Relaxed crystal structures

NaAlP2S6 (Fdd2), relaxed in r2SCAN+rVV10:
{"group": "Fdd2", "cell": {"a": 7.99, "b": 10.944, "c": 20.815}, "sites": [["Na", "8a", 0, 0, 0], ["Al", "8a", 0, 0, 0.3341], ["P", "16b", 0.1125, 0.4409, 0.6746], ["S", "16b", 0.0077, 0.2773, 0.8469], ["S", "16b", 0.023, 0.2387, 0.5086], ["S", "16b", 0.031, 0.2664, 0.6664]]}
